Relaxed surfaces of SrPdGa3 (Cmcm)

Miller indices refer to the conventional cell with roughly a = 6.4 Å, b = 10.4 Å, c = 6.0 Å. A slab's termination, or an adsorbate's site, needn't be the most stable one. Unless it was free, the lattice is the bulk crystal's, which may come from another functional.

A (110) slab (18 Ga, 6 Pd and 6 Sr atoms), relaxed in r2SCAN+rVV10:
30
Lattice="5.9647 0 0 0 6.1028 0 0 0 30.013" pbc="T T F"
Ga 1.491 3.089 7.791
Ga 3.038 1.078 8.079
Ga 5.909 1.078 8.079
Sr 4.473 4.107 8.157
Pd 1.491 5.317 8.915
Pd 4.473 0.846 10.175
Sr 1.491 2.065 10.954
Ga 0.05 5.123 11.028
Ga 2.932 5.123 11.028
Ga 4.473 3.028 11.358
Ga 1.491 5.791 13.151
Ga 2.999 3.666 13.483
Ga 5.948 3.666 13.483
Sr 4.473 0.658 13.719
Pd 1.491 1.847 14.454
Pd 4.473 3.631 15.559
Sr 1.491 4.82 16.294
Ga 0.017 1.811 16.53
Ga 2.966 1.811 16.53
Ga 4.473 5.79 16.862
Ga 1.491 2.45 18.655
Ga 3.032 0.354 18.985
Ga 5.915 0.354 18.985
Sr 4.473 3.413 19.059
Pd 1.491 4.632 19.838
Pd 4.473 0.161 21.098
Sr 1.491 1.371 21.856
Ga 0.056 4.399 21.934
Ga 2.927 4.399 21.934
Ga 4.473 2.389 22.222

A (110) slab (18 Ga, 6 Pd and 6 Sr atoms), relaxed in r2SCAN+rVV10:
30
Lattice="5.9647 0 0 0 6.1028 0 0 0 30.6884" pbc="T T F"
Pd 4.473 4.132 8.174
Sr 1.491 5.388 8.37
Ga 0.163 2.362 8.666
Ga 2.819 2.362 8.666
Ga 4.473 0.4 8.836
Ga 1.491 3.147 10.817
Ga 2.995 0.997 11.071
Ga 5.952 0.997 11.071
Sr 4.473 4.071 11.283
Pd 1.491 5.292 12.073
Pd 4.473 0.869 13.148
Sr 1.491 2.08 13.917
Ga 0.006 5.152 14.145
Ga 2.977 5.152 14.145
Ga 4.473 3.014 14.457
Ga 1.491 5.828 16.231
Ga 2.988 3.689 16.543
Ga 5.959 3.689 16.543
Sr 4.473 0.659 16.771
Pd 1.491 1.87 17.54
Pd 4.473 3.549 18.615
Sr 1.491 4.771 19.406
Ga 0.013 1.742 19.618
Ga 2.97 1.742 19.618
Ga 4.473 5.695 19.871
Ga 1.491 2.339 21.853
Ga 3.145 0.377 22.022
Ga 5.802 0.377 22.022
Sr 4.473 3.453 22.319
Pd 1.491 4.71 22.514

A (111) slab (18 Ga, 6 Pd and 6 Sr atoms), relaxed in r2SCAN+rVV10:
30
Lattice="6.1028 0 0 2.7389 8.0821 0 0 0 27.3557" pbc="T T F"
Sr 4.802 7.814 7.814
Ga 5.018 1.099 8.619
Ga 3.583 4.908 8.863
Ga 2.902 2.502 9.124
Pd 8.02 6.782 9.166
Ga 5.926 5.626 9.835
Pd 0.878 1.429 10.192
Ga 5.168 3.222 10.457
Ga 3.747 7.038 10.852
Sr 4.011 0.216 11.649
Sr 2.069 4.152 11.754
Ga 5.185 5.423 12.492
Ga 0.939 1.158 12.737
Pd 5.238 2.94 13.057
Ga 3.028 6.754 13.357
Ga 3.074 2.05 13.999
Pd 6.968 5.864 14.299
Ga 5.164 7.646 14.619
Ga 7.021 3.381 14.863
Sr 4.034 4.652 15.602
Sr 5.455 0.506 15.706
Ga 2.355 1.766 16.504
Ga 7.038 5.582 16.899
Pd 5.225 7.375 17.164
Ga 6.28 3.178 17.521
Pd 4.186 2.022 18.19
Ga 3.201 6.302 18.232
Ga 2.52 3.896 18.492
Ga 7.188 7.705 18.737
Sr 1.301 0.99 19.542
